Relaxed surfaces of CsITe7Zr12Si12Se5 (Amm2)

Miller indices refer to the conventional cell with roughly a = 5.1 Å, b = 5.1 Å, c = 127.6 Å. A slab's termination, or an adsorbate's site, needn't be the most stable one. Unless it was free, the lattice is the bulk crystal's, which may come from another functional.

A (106) slab (6 Cs, 6 I, 30 Se, 72 Si, 42 Te and 72 Zr atoms), relaxed in r2SCAN+rVV10 with the first 97 atoms held:
228
Lattice="5.1696 0 0 2.5848 65.2692 0 0 0 31.7316" pbc="T T F"
Si 1.292 16.691 12.787
Si 3.877 16.691 12.787
Se 2.585 22.07 12.773
Si 1.293 6.36 12.921
Si 3.877 6.36 12.921
Zr 5.17 23.041 13.01
Zr 5.17 55.782 13.036
Te 5.17 12.983 13.211
Zr 2.585 45.477 13.176
Te 2.585 2.627 13.338
Te 2.585 57.136 13.367
Zr 2.585 14.321 13.538
Zr 5.17 35.955 13.508
Te 5.17 46.803 13.5
Zr 5.17 3.981 13.669
Se 2.585 36.943 13.75
Si 3.877 53.403 13.784
Si 6.462 53.403 13.784
Si 3.877 43.098 13.924
Si 6.462 43.098 13.924
Zr 2.585 27.21 14.029
Cs 5.17 60.285 14.137
Te 2.585 49.695 14.208
Se 5.17 28.18 14.267
Si 3.877 33.563 14.253
Si 6.462 33.563 14.253
Te 5.17 39.41 14.353
Zr 5.17 51.02 14.532
Zr 5.17 18.48 14.555
Zr 2.585 8.129 14.684
Zr 2.585 40.723 14.674
Se 2.585 19.442 14.79
Si 1.292 24.818 14.775
Si 3.877 24.818 14.775
Se 2.585 30.198 14.76
Te 5.17 9.456 15.008
Zr 5.17 31.169 14.998
I 5.17 63.97 15.038
Si 1.292 16.077 15.297
Si 3.877 16.077 15.297
Se 5.17 21.457 15.283
Si 1.293 5.746 15.431
Si 3.877 5.746 15.431
Zr 2.585 22.427 15.52
Zr 2.585 55.168 15.546
Te 2.585 12.37 15.721
Zr 5.17 44.863 15.686
Te 5.17 2.014 15.849
Te 5.17 56.522 15.877
Zr 5.17 13.707 16.048
Zr 2.585 35.341 16.018
Te 2.585 46.189 16.011
Zr 2.585 3.368 16.18
Se 5.17 36.329 16.26
Si 3.877 52.789 16.295
Si 6.462 52.789 16.295
Si 3.877 42.484 16.435
Si 6.462 42.484 16.435
Zr 5.17 26.596 16.54
Te 5.17 49.081 16.718
I 2.585 59.834 16.687
Se 2.585 27.566 16.777
Si 3.877 32.949 16.763
Si 6.462 32.949 16.763
Te 2.585 38.797 16.863
Zr 2.585 50.406 17.042
Zr 2.585 17.866 17.065
Zr 5.17 7.515 17.194
Zr 5.17 40.109 17.184
Se 5.17 18.828 17.3
Si 1.292 24.204 17.285
Si 3.877 24.204 17.285
Se 5.17 29.584 17.271
Te 2.585 8.842 17.519
Zr 2.585 30.555 17.508
Cs 2.585 63.519 17.589
Si 1.292 15.463 17.808
Si 3.877 15.463 17.808
Se 2.585 20.843 17.793
Si 1.293 5.132 17.942
Si 3.877 5.132 17.942
Zr 5.17 21.813 18.03
Zr 5.17 54.554 18.056
Te 5.17 11.756 18.231
Zr 2.585 44.249 18.197
Te 2.585 1.399 18.359
Te 2.585 55.908 18.388
Zr 5.17 34.727 18.528
Te 5.17 45.575 18.521
Zr 2.585 13.093 18.558
Zr 5.17 2.753 18.69
Se 2.585 35.716 18.77
Si 3.877 52.175 18.804
Si 6.462 52.175 18.804
Si 3.877 41.87 18.945
Si 6.462 41.87 18.945
Zr 2.585 25.982 19.05
Te 5.17 15.129 7.759
Te 2.585 4.699 7.893
Se 2.585 37.753 8.478
Zr 2.585 15.721 8.725
Te 2.585 51.856 8.686
Zr 5.17 37.099 8.844
Zr 5.17 5.261 8.862
Se 5.17 29.256 9.028
Te 5.17 40.656 9.037
Si 3.912 54.584 8.973
Si 6.427 54.584 8.973
Cs 5.17 61.969 8.999
Si 3.883 44.242 9.098
Si 6.456 44.242 9.098
Te 5.17 10.285 9.328
Zr 2.585 28.439 9.326
Si 3.878 34.696 9.333
Si 6.461 34.696 9.333
Se 2.585 20.651 9.566
Se 2.585 31.391 9.624
Zr 2.585 41.916 9.642
I 2.585 0.242 9.732
Zr 5.17 52.336 9.665
Zr 2.585 9.227 9.817
Zr 5.17 19.822 9.834
Si 1.292 26.034 9.834
Si 3.877 26.034 9.834
Zr 5.17 32.29 10.045
Se 5.17 22.716 10.137
Si 1.3 17.422 10.35
Si 3.869 17.422 10.35
Si 1.293 6.964 10.497
Si 3.877 6.964 10.497
Zr 2.585 56.271 10.545
Te 5.17 57.536 10.516
Te 2.585 13.612 10.563
Zr 2.585 23.606 10.563
Te 5.17 3.206 10.723
Zr 5.17 46.035 10.688
Te 2.585 47.305 10.68
Zr 5.17 15.002 11.007
Zr 2.585 36.534 11.062
Zr 2.585 4.59 11.157
Se 5.17 37.602 11.345
Si 3.873 43.664 11.446
Si 6.467 43.664 11.446
Si 3.871 53.997 11.377
Si 6.468 53.997 11.377
I 2.585 61.066 11.387
Zr 5.17 27.855 11.572
Te 5.17 50.227 11.584
Si 3.889 34.136 11.75
Si 6.45 34.136 11.75
Te 2.585 39.98 11.789
Se 2.585 28.851 11.86
Zr 2.585 51.625 11.992
Zr 2.585 19.162 12.113
Zr 5.17 41.288 12.101
Zr 5.17 8.753 12.181
Se 5.17 30.775 12.246
Si 1.299 25.433 12.252
Si 3.871 25.433 12.252
Te 2.585 10.142 12.445
Se 5.17 20.129 12.379
Cs 2.585 64.812 12.41
Zr 2.585 31.738 12.477
Se 5.17 26.954 19.293
Si 1.301 32.305 19.268
Si 3.868 32.305 19.268
Te 2.585 48.399 19.279
Cs 5.17 58.989 19.315
Te 5.17 38.103 19.39
Zr 5.17 49.781 19.545
Zr 5.17 17.319 19.584
Zr 2.585 6.912 19.733
Se 2.585 28.876 19.665
Zr 2.585 39.45 19.679
Se 2.585 18.277 19.802
Si 1.281 23.596 19.808
Si 3.888 23.596 19.808
Zr 5.17 29.88 19.96
Te 5.17 8.311 20.141
Se 5.17 20.187 20.203
Si 1.299 4.539 20.349
Si 3.871 4.539 20.349
Si 1.291 14.927 20.284
Si 3.878 14.927 20.284
I 5.17 62.733 20.332
Zr 2.585 21.183 20.491
Zr 2.585 53.945 20.569
Zr 5.17 43.613 20.716
Zr 2.585 34.091 20.92
Te 2.585 11.287 21.038
Te 5.17 55.329 21.003
Zr 5.17 12.6 21.058
Te 5.17 0.998 21.208
Zr 2.585 2.266 21.182
Te 2.585 44.997 21.165
Si 3.877 51.571 21.229
Si 6.462 51.571 21.229
Se 5.17 34.99 21.281
Si 3.881 41.228 21.38
Si 6.458 41.228 21.38
Zr 5.17 25.435 21.498
Si 1.292 31.69 21.687
Si 3.878 31.69 21.687
Se 2.585 26.331 21.909
Zr 2.585 49.309 21.91
Zr 2.585 16.814 22.03
Zr 5.17 38.949 22.034
I 2.585 58.294 21.993
Zr 5.17 6.203 22.059
Si 1.295 23.006 22.222
Si 3.874 23.006 22.222
Zr 2.585 29.285 22.198
Se 5.17 17.706 22.44
Te 2.585 37.824 22.43
Te 5.17 48.251 22.395
Se 5.17 28.467 22.502
Si 1.285 14.438 22.648
Si 3.885 14.438 22.648
Zr 5.17 20.608 22.744
Cs 2.585 61.838 22.724
Si 1.257 3.954 22.753
Si 3.913 3.954 22.753
Zr 5.17 53.274 22.863
Te 2.585 6.679 23.041
Se 2.585 19.782 23.042
Zr 2.585 42.912 23.019
Te 2.585 53.833 23.833
Te 5.17 43.5 23.983
